Relaxed structures from a DFT study of RuO4 adsorbed on bare θ-TaN(0001), ending in Ta

They can include metastable forms and reference structures, such as a clean host or a free molecule. Learned potentials proposed many of the starting structures, and made any amorphous part.

A slab (N36O4RuTa48), relaxed in r2SCAN+rVV10 with the first 36 atoms held:
89
Lattice="10.1499 0 0 -5.0749 8.79 0 0 0 26" pbc="T T F"
Ta 0 0 5
Ta 5.075 0 5
Ta 2.537 1.465 5
Ta 7.612 1.465 5
Ta 0 2.93 5
Ta 5.075 2.93 5
Ta -2.537 4.395 5
Ta 2.537 4.395 5
Ta 0 5.86 5
Ta 5.075 5.86 5
Ta -2.537 7.325 5
Ta 2.537 7.325 5
N 3.383 0 6.44
N 8.458 0 6.44
N 0.846 1.465 6.44
N 5.921 1.465 6.44
N -1.692 2.93 6.44
N 3.383 2.93 6.44
N 0.846 4.395 6.44
N 5.921 4.395 6.44
N -1.692 5.86 6.44
N 3.383 5.86 6.44
N -4.229 7.325 6.44
N 0.846 7.325 6.44
Ta 0 0 7.88
Ta 5.075 0 7.88
Ta 2.537 1.465 7.88
Ta 7.612 1.465 7.88
Ta 0 2.93 7.88
Ta 5.075 2.93 7.88
Ta -2.537 4.395 7.88
Ta 2.537 4.395 7.88
Ta 0 5.86 7.88
Ta 5.075 5.86 7.88
Ta -2.537 7.325 7.88
Ta 2.537 7.325 7.88
N 0.841 1.461 9.325
N 5.917 1.463 9.321
N -1.689 2.931 9.321
N 3.379 2.929 9.324
N 0.85 4.395 9.325
N 5.923 4.391 9.319
N -1.69 5.863 9.325
N 3.38 5.861 9.331
N -4.229 7.327 9.332
N 0.85 7.327 9.325
N -1.695 8.786 9.325
N 3.383 8.788 9.329
Ta 5.07 0 10.765
Ta 2.529 1.461 10.764
Ta 7.607 1.473 10.761
Ta 0.002 2.932 10.765
Ta 5.068 2.921 10.761
Ta -2.527 4.395 10.762
Ta 2.537 4.394 10.78
Ta 0.007 5.865 10.765
Ta 5.076 5.857 10.756
Ta -2.538 7.325 10.78
Ta 2.54 7.326 10.784
Ta 5.072 8.787 10.784
N 5.946 4.35 12.123
N 3.377 0.002 12.186
N 8.441 0.027 12.193
N 0.833 1.461 12.177
N 5.901 1.472 12.179
N -1.691 2.949 12.18
N 3.364 2.91 12.178
N 0.845 4.4 12.186
N 3.393 5.845 12.212
N -1.667 5.864 12.179
N 0.853 7.334 12.178
N 5.927 7.308 12.213
Ta 5.062 0.025 13.636
Ta 2.485 1.413 13.628
Ta 7.574 1.527 13.617
Ta -0.017 2.954 13.634
Ta 5.173 5.68 13.56
Ta 0.069 5.875 13.629
Ta -0.057 0.1 13.687
Ta 5.018 2.934 13.66
Ta 2.559 4.336 13.703
Ta -2.516 4.443 13.661
Ta -2.5 7.277 13.701
Ta 2.479 7.427 13.687
O 4.284 7.23 14.747
O 4.139 4.636 15.026
O 6.602 6.057 15.021
Ru 4.964 6.052 16.349
O 4.919 6.138 17.989

A slab (N36O4RuTa48), relaxed in r2SCAN+rVV10 with the first 36 atoms held:
89
Lattice="10.1499 0 0 -5.0749 8.79 0 0 0 26" pbc="T T F"
Ta 0 0 5
Ta 5.075 0 5
Ta 2.537 1.465 5
Ta 7.612 1.465 5
Ta 0 2.93 5
Ta 5.075 2.93 5
Ta -2.537 4.395 5
Ta 2.537 4.395 5
Ta 0 5.86 5
Ta 5.075 5.86 5
Ta -2.537 7.325 5
Ta 2.537 7.325 5
N 3.383 0 6.44
N 8.458 0 6.44
N 0.846 1.465 6.44
N 5.921 1.465 6.44
N -1.692 2.93 6.44
N 3.383 2.93 6.44
N 0.846 4.395 6.44
N 5.921 4.395 6.44
N -1.692 5.86 6.44
N 3.383 5.86 6.44
N -4.229 7.325 6.44
N 0.846 7.325 6.44
Ta 0 0 7.88
Ta 5.075 0 7.88
Ta 2.537 1.465 7.88
Ta 7.612 1.465 7.88
Ta 0 2.93 7.88
Ta 5.075 2.93 7.88
Ta -2.537 4.395 7.88
Ta 2.537 4.395 7.88
Ta 0 5.86 7.88
Ta 5.075 5.86 7.88
Ta -2.537 7.325 7.88
Ta 2.537 7.325 7.88
N 3.386 -0.001 9.327
N 8.454 0.001 9.322
N 0.843 1.464 9.319
N 5.916 1.464 9.327
N 3.386 2.929 9.327
N 8.454 2.927 9.322
N 0.847 4.393 9.319
N 5.92 4.394 9.324
N -1.691 5.86 9.32
N 3.383 5.858 9.32
N -4.228 7.325 9.319
N 0.845 7.325 9.324
Ta 5.074 -0.001 10.777
Ta 10.146 0 10.761
Ta 2.533 1.464 10.763
Ta 7.598 1.464 10.775
Ta -0.004 2.928 10.761
Ta 5.075 2.929 10.777
Ta -2.535 4.399 10.761
Ta 2.542 4.393 10.771
Ta 0.002 5.852 10.763
Ta 5.077 5.866 10.762
Ta -2.533 7.326 10.771
Ta 2.54 7.319 10.762
N 0.809 1.464 12.154
N 5.899 1.464 12.212
N 3.382 2.933 12.195
N 8.453 2.936 12.182
N 0.847 4.392 12.181
N 5.938 4.422 12.172
N -1.686 5.859 12.181
N 3.388 5.859 12.181
N -4.227 7.325 12.18
N 0.864 7.297 12.174
N -1.694 8.784 12.194
N 3.379 8.783 12.183
Ta 2.432 1.464 13.63
Ta 0 2.97 13.649
Ta 2.531 4.385 13.642
Ta 5.105 5.83 13.641
Ta 0.03 5.889 13.644
Ta -2.543 7.331 13.64
Ta 5.077 8.747 13.65
Ta 7.659 1.463 13.664
Ta 5.086 2.963 13.696
Ta -2.512 4.399 13.661
Ta 2.564 7.319 13.657
Ta 0.011 8.755 13.697
O 8.505 0.025 14.833
O -1.646 2.904 14.832
O 5.938 4.395 14.829
O 0.864 7.321 14.828
Ru 4.047 1.466 15.422

A slab (N36O4RuTa48), relaxed in r2SCAN+rVV10 with the first 36 atoms held:
89
Lattice="10.1499 0 0 -5.0749 8.79 0 0 0 26" pbc="T T F"
Ta 0 0 5
Ta 5.075 0 5
Ta 2.537 1.465 5
Ta 7.612 1.465 5
Ta 0 2.93 5
Ta 5.075 2.93 5
Ta -2.537 4.395 5
Ta 2.537 4.395 5
Ta 0 5.86 5
Ta 5.075 5.86 5
Ta -2.537 7.325 5
Ta 2.537 7.325 5
N 3.383 0 6.44
N 8.458 0 6.44
N 0.846 1.465 6.44
N 5.921 1.465 6.44
N -1.692 2.93 6.44
N 3.383 2.93 6.44
N 0.846 4.395 6.44
N 5.921 4.395 6.44
N -1.692 5.86 6.44
N 3.383 5.86 6.44
N -4.229 7.325 6.44
N 0.846 7.325 6.44
Ta 0 0 7.88
Ta 5.075 0 7.88
Ta 2.537 1.465 7.88
Ta 7.612 1.465 7.88
Ta 0 2.93 7.88
Ta 5.075 2.93 7.88
Ta -2.537 4.395 7.88
Ta 2.537 4.395 7.88
Ta 0 5.86 7.88
Ta 5.075 5.86 7.88
Ta -2.537 7.325 7.88
Ta 2.537 7.325 7.88
N 8.457 0 9.323
N 0.845 1.464 9.318
N 5.921 1.464 9.326
N 3.384 2.93 9.326
N 8.457 2.929 9.323
N 0.846 4.393 9.325
N 5.921 4.396 9.32
N -1.693 5.86 9.321
N 3.382 5.858 9.32
N -4.229 7.325 9.324
N 0.846 7.322 9.32
N -1.691 8.789 9.326
Ta -0.002 0.003 10.764
Ta 2.536 1.464 10.766
Ta 7.607 1.465 10.769
Ta -0.002 2.925 10.763
Ta 5.078 2.932 10.768
Ta -2.54 4.402 10.767
Ta 2.541 4.392 10.77
Ta -0.002 5.858 10.765
Ta 5.072 5.86 10.764
Ta -2.534 7.327 10.769
Ta 2.535 7.316 10.767
Ta 0.003 8.786 10.768
N 8.458 0.003 12.191
N 0.827 1.464 12.166
N 5.932 1.463 12.193
N 3.384 2.94 12.195
N 8.459 2.927 12.19
N 0.845 4.389 12.188
N 5.927 4.415 12.165
N -1.697 5.866 12.19
N 3.379 5.853 12.191
N -4.23 7.325 12.188
N 0.854 7.3 12.167
N -1.691 8.777 12.192
Ta 2.504 1.464 13.628
Ta 5.078 2.958 13.647
Ta 7.605 4.352 13.643
Ta 5.068 5.842 13.649
Ta 2.532 7.368 13.645
Ta 0.002 8.763 13.644
Ta 7.655 1.468 13.692
Ta 0.027 2.948 13.655
Ta 2.517 4.432 13.684
Ta -0.001 5.877 13.652
Ta -2.559 7.283 13.685
Ta -5.05 8.769 13.655
O -1.658 2.967 14.837
O 0.819 4.464 14.836
O 5.898 7.255 14.837
O 3.415 8.754 14.836
Ru 4.209 1.459 15.432

A slab (N36O4RuTa48), relaxed in rev-vdW-DF2 with the first 36 atoms held:
89
Lattice="10.1844 0 0 -5.0922 8.8199 0 0 0 26.0884" pbc="T T F"
Ta 0 0 5.017
Ta 5.092 0 5.017
Ta 2.546 1.47 5.017
Ta 7.638 1.47 5.017
Ta 0 2.94 5.017
Ta 5.092 2.94 5.017
Ta -2.546 4.41 5.017
Ta 2.546 4.41 5.017
Ta 0 5.88 5.017
Ta 5.092 5.88 5.017
Ta -2.546 7.35 5.017
Ta 2.546 7.35 5.017
N 3.394 0 6.462
N 8.487 0 6.462
N 0.849 1.47 6.462
N 5.941 1.47 6.462
N -1.698 2.94 6.462
N 3.395 2.94 6.462
N 0.849 4.41 6.462
N 5.941 4.41 6.462
N -1.698 5.88 6.462
N 3.394 5.88 6.462
N -4.243 7.35 6.462
N 0.849 7.35 6.462
Ta 0 0 7.907
Ta 5.092 0 7.907
Ta 2.546 1.47 7.907
Ta 7.638 1.47 7.907
Ta 0 2.94 7.907
Ta 5.092 2.94 7.907
Ta -2.546 4.41 7.907
Ta 2.546 4.41 7.907
Ta 0 5.88 7.907
Ta 5.092 5.88 7.907
Ta -2.546 7.35 7.907
Ta 2.546 7.35 7.907
N 8.486 0 9.355
N 0.846 1.469 9.353
N 5.938 1.47 9.354
N -1.697 2.942 9.353
N 3.394 2.938 9.355
N 0.85 4.407 9.354
N 5.943 4.406 9.354
N -1.696 5.879 9.355
N 3.39 5.879 9.354
N -4.241 7.353 9.353
N 0.85 7.351 9.353
N -1.697 8.817 9.353
Ta -0.002 0.005 10.808
Ta 5.092 0 10.806
Ta 2.543 1.465 10.803
Ta 7.635 1.474 10.803
Ta 0.001 2.94 10.806
Ta 5.09 2.936 10.811
Ta -2.542 4.409 10.81
Ta 2.544 4.406 10.811
Ta 0.005 5.879 10.803
Ta 5.092 5.88 10.785
Ta -2.541 7.351 10.808
Ta 2.542 7.353 10.81
N 8.476 0.013 12.223
N 0.84 1.465 12.223
N 5.931 1.472 12.224
N -1.697 2.946 12.225
N 3.385 2.924 12.222
N 0.855 4.402 12.224
N 5.944 4.404 12.213
N -1.681 5.877 12.223
N 3.387 5.88 12.213
N -4.237 7.362 12.201
N 0.854 7.353 12.225
N -1.698 8.81 12.223
Ta 5.102 5.899 13.6
Ta 2.513 1.412 13.67
Ta 7.601 1.52 13.672
Ta -0.005 2.938 13.685
Ta 5.038 2.942 13.725
Ta 2.575 4.364 13.725
Ta -2.523 4.454 13.723
Ta 0.062 5.873 13.672
Ta -2.534 7.301 13.718
Ta 2.573 7.391 13.723
Ta 0.001 8.814 13.685
Ta 5.044 8.806 13.718
O 4.311 4.524 15.03
O 6.66 5.858 15.046
O 4.29 7.228 15.047
Ru 5.086 5.87 16.442
O 5.088 5.874 18.095

A slab (N36O4RuTa48), relaxed in vdW-DF2 with the first 36 atoms held:
89
Lattice="10.427 0 0 -5.2135 9.03 0 0 0 26.7098" pbc="T T F"
Ta 0 0 5.136
Ta 5.214 0 5.136
Ta 2.606 1.505 5.136
Ta 7.82 1.505 5.136
Ta 0 3.01 5.136
Ta 5.214 3.01 5.136
Ta -2.606 4.515 5.136
Ta 2.606 4.515 5.136
Ta 0 6.02 5.136
Ta 5.213 6.02 5.136
Ta -2.606 7.525 5.136
Ta 2.606 7.525 5.136
N 3.475 0 6.616
N 8.689 0 6.616
N 0.869 1.505 6.616
N 6.083 1.505 6.616
N -1.738 3.01 6.616
N 3.475 3.01 6.616
N 0.869 4.515 6.616
N 6.083 4.515 6.616
N -1.738 6.02 6.616
N 3.475 6.02 6.616
N -4.345 7.525 6.616
N 0.869 7.525 6.616
Ta 0 0 8.095
Ta 5.214 0 8.095
Ta 2.606 1.505 8.095
Ta 7.82 1.505 8.095
Ta 0 3.01 8.095
Ta 5.214 3.01 8.095
Ta -2.606 4.515 8.095
Ta 2.606 4.515 8.095
Ta 0 6.02 8.095
Ta 5.213 6.02 8.095
Ta -2.606 7.525 8.095
Ta 2.606 7.525 8.095
N 0.864 1.502 9.58
N 6.08 1.503 9.577
N -1.736 3.011 9.577
N 3.471 3.009 9.579
N 0.872 4.515 9.579
N 6.085 4.511 9.571
N -1.735 6.023 9.579
N 3.472 6.021 9.585
N -4.345 7.528 9.586
N 0.873 7.527 9.58
N -1.74 9.027 9.579
N 3.476 9.028 9.586
Ta 5.215 6.017 11.046
Ta 5.208 0.001 11.06
Ta 2.598 1.501 11.059
Ta 7.815 1.514 11.057
Ta 0.001 3.013 11.059
Ta 5.206 3.002 11.054
Ta -2.596 4.516 11.055
Ta 2.607 4.514 11.075
Ta 0.008 6.026 11.059
Ta -2.606 7.525 11.075
Ta 2.612 7.524 11.082
Ta 5.211 9.024 11.081
N 6.101 4.48 12.443
N 3.467 0.001 12.51
N 8.67 0.029 12.521
N 0.853 1.498 12.501
N 6.057 1.518 12.506
N -1.74 3.037 12.506
N 3.455 2.991 12.503
N 0.87 4.522 12.51
N -1.714 6.027 12.505
N 3.495 5.989 12.534
N 0.881 7.534 12.502
N 6.097 7.492 12.535
Ta 5.321 5.827 13.925
Ta 5.196 0.029 14.012
Ta 2.559 1.459 14.003
Ta 7.779 1.57 13.995
Ta -0.02 3.041 14.011
Ta 5.16 2.996 14.033
Ta -2.571 4.551 14.033
Ta 0.061 6.034 14.004
Ta -0.059 0.154 14.067
Ta 2.613 4.454 14.08
Ta -2.56 7.489 14.078
Ta 2.503 7.656 14.067
O 4.385 7.454 15.055
O 4.225 4.794 15.402
O 6.767 6.263 15.399
Ru 5.038 6.322 16.823
O 4.944 6.485 18.496

A slab (N36O4RuTa48), relaxed in rev-vdW-DF2 with the first 36 atoms held:
89
Lattice="10.1844 0 0 -5.0922 8.8199 0 0 0 26.0884" pbc="T T F"
Ta 0 0 5.017
Ta 5.092 0 5.017
Ta 2.546 1.47 5.017
Ta 7.638 1.47 5.017
Ta 0 2.94 5.017
Ta 5.092 2.94 5.017
Ta -2.546 4.41 5.017
Ta 2.546 4.41 5.017
Ta 0 5.88 5.017
Ta 5.092 5.88 5.017
Ta -2.546 7.35 5.017
Ta 2.546 7.35 5.017
N 3.394 0 6.462
N 8.487 0 6.462
N 0.849 1.47 6.462
N 5.941 1.47 6.462
N -1.698 2.94 6.462
N 3.395 2.94 6.462
N 0.849 4.41 6.462
N 5.941 4.41 6.462
N -1.698 5.88 6.462
N 3.394 5.88 6.462
N -4.243 7.35 6.462
N 0.849 7.35 6.462
Ta 0 0 7.907
Ta 5.092 0 7.907
Ta 2.546 1.47 7.907
Ta 7.638 1.47 7.907
Ta 0 2.94 7.907
Ta 5.092 2.94 7.907
Ta -2.546 4.41 7.907
Ta 2.546 4.41 7.907
Ta 0 5.88 7.907
Ta 5.092 5.88 7.907
Ta -2.546 7.35 7.907
Ta 2.546 7.35 7.907
N 0.848 1.47 9.349
N 3.396 -0.001 9.358
N 8.485 0 9.354
N 5.941 1.47 9.358
N 3.395 2.94 9.358
N 8.486 2.94 9.354
N 0.849 4.408 9.356
N 5.941 4.412 9.351
N -1.699 5.881 9.352
N 3.393 5.879 9.351
N 0.849 7.348 9.352
N -4.243 7.351 9.355
Ta -0.002 0.004 10.8
Ta 2.544 1.469 10.804
Ta 7.633 1.47 10.804
Ta -0.002 2.935 10.799
Ta 5.096 2.943 10.806
Ta -2.549 4.418 10.802
Ta 2.551 4.407 10.806
Ta -0.002 5.878 10.801
Ta 5.09 5.88 10.8
Ta 2.543 7.341 10.803
Ta -2.542 7.353 10.805
Ta 0.003 8.816 10.806
N 8.487 0.004 12.23
N 0.828 1.47 12.209
N 5.954 1.469 12.232
N -1.696 2.937 12.23
N 3.395 2.95 12.234
N 0.848 4.404 12.228
N 5.949 4.432 12.206
N -1.702 5.886 12.231
N 3.391 5.873 12.231
N 0.858 7.325 12.208
N -4.244 7.351 12.227
N -1.697 8.808 12.231
Ta 2.523 1.469 13.678
Ta 7.678 1.472 13.73
Ta 0.027 2.958 13.696
Ta 5.089 2.961 13.696
Ta 2.528 4.443 13.724
Ta 7.63 4.367 13.684
Ta 0.001 5.899 13.693
Ta 5.088 5.86 13.691
Ta -2.564 7.313 13.724
Ta 2.54 7.393 13.685
Ta -5.067 8.799 13.696
Ta -0.005 8.801 13.695
O -1.669 2.977 14.888
O 0.83 4.481 14.888
O 5.924 7.279 14.888
O 3.422 8.784 14.887
Ru 4.221 1.466 15.504

A slab (N36O4RuTa48), relaxed in vdW-DF2 with the first 36 atoms held:
89
Lattice="10.427 0 0 -5.2135 9.03 0 0 0 26.7098" pbc="T T F"
Ta 0 0 5.136
Ta 5.214 0 5.136
Ta 2.606 1.505 5.136
Ta 7.82 1.505 5.136
Ta 0 3.01 5.136
Ta 5.214 3.01 5.136
Ta -2.606 4.515 5.136
Ta 2.606 4.515 5.136
Ta 0 6.02 5.136
Ta 5.213 6.02 5.136
Ta -2.606 7.525 5.136
Ta 2.606 7.525 5.136
N 3.475 0 6.616
N 8.689 0 6.616
N 0.869 1.505 6.616
N 6.083 1.505 6.616
N -1.738 3.01 6.616
N 3.475 3.01 6.616
N 0.869 4.515 6.616
N 6.083 4.515 6.616
N -1.738 6.02 6.616
N 3.475 6.02 6.616
N -4.345 7.525 6.616
N 0.869 7.525 6.616
Ta 0 0 8.095
Ta 5.214 0 8.095
Ta 2.606 1.505 8.095
Ta 7.82 1.505 8.095
Ta 0 3.01 8.095
Ta 5.214 3.01 8.095
Ta -2.606 4.515 8.095
Ta 2.606 4.515 8.095
Ta 0 6.02 8.095
Ta 5.213 6.02 8.095
Ta -2.606 7.525 8.095
Ta 2.606 7.525 8.095
N 3.477 -0.001 9.581
N 8.687 -0.001 9.576
N 0.868 1.504 9.572
N 6.082 1.504 9.581
N 3.476 3.009 9.581
N 8.687 3.01 9.576
N 0.869 4.512 9.578
N 6.083 4.517 9.573
N -1.739 6.021 9.574
N 3.474 6.018 9.574
N -4.345 7.526 9.578
N 0.869 7.522 9.574
Ta -0.003 0.004 11.057
Ta 2.607 1.504 11.064
Ta 7.813 1.505 11.063
Ta -0.003 3.004 11.057
Ta 5.217 3.012 11.065
Ta -2.61 4.524 11.06
Ta 2.612 4.51 11.064
Ta -0.002 6.017 11.058
Ta 5.211 6.021 11.058
Ta -2.602 7.53 11.063
Ta 2.603 7.515 11.06
Ta 0.003 9.027 11.065
N 8.687 0.005 12.518
N 0.85 1.504 12.494
N 6.093 1.503 12.524
N 3.48 3.019 12.526
N 8.688 3.004 12.517
N 0.868 4.505 12.514
N 6.088 4.537 12.489
N -1.743 6.03 12.516
N 3.471 6.008 12.517
N -4.346 7.53 12.514
N 0.876 7.499 12.491
N -1.734 9.018 12.523
Ta 2.567 1.503 14.017
Ta 0.035 3.027 14.028
Ta 5.215 3.045 14.035
Ta 7.807 4.468 14.013
Ta -0.002 6.046 14.024
Ta 5.206 5.993 14.022
Ta 2.595 7.571 14.015
Ta -5.18 9.009 14.028
Ta 0 8.996 14.033
Ta 7.865 1.507 14.062
Ta 2.591 4.561 14.056
Ta -2.624 7.473 14.056
O -1.706 3.048 15.227
O 0.849 4.594 15.228
O 6.065 7.444 15.229
O 3.506 8.993 15.227
Ru 4.325 1.502 15.86
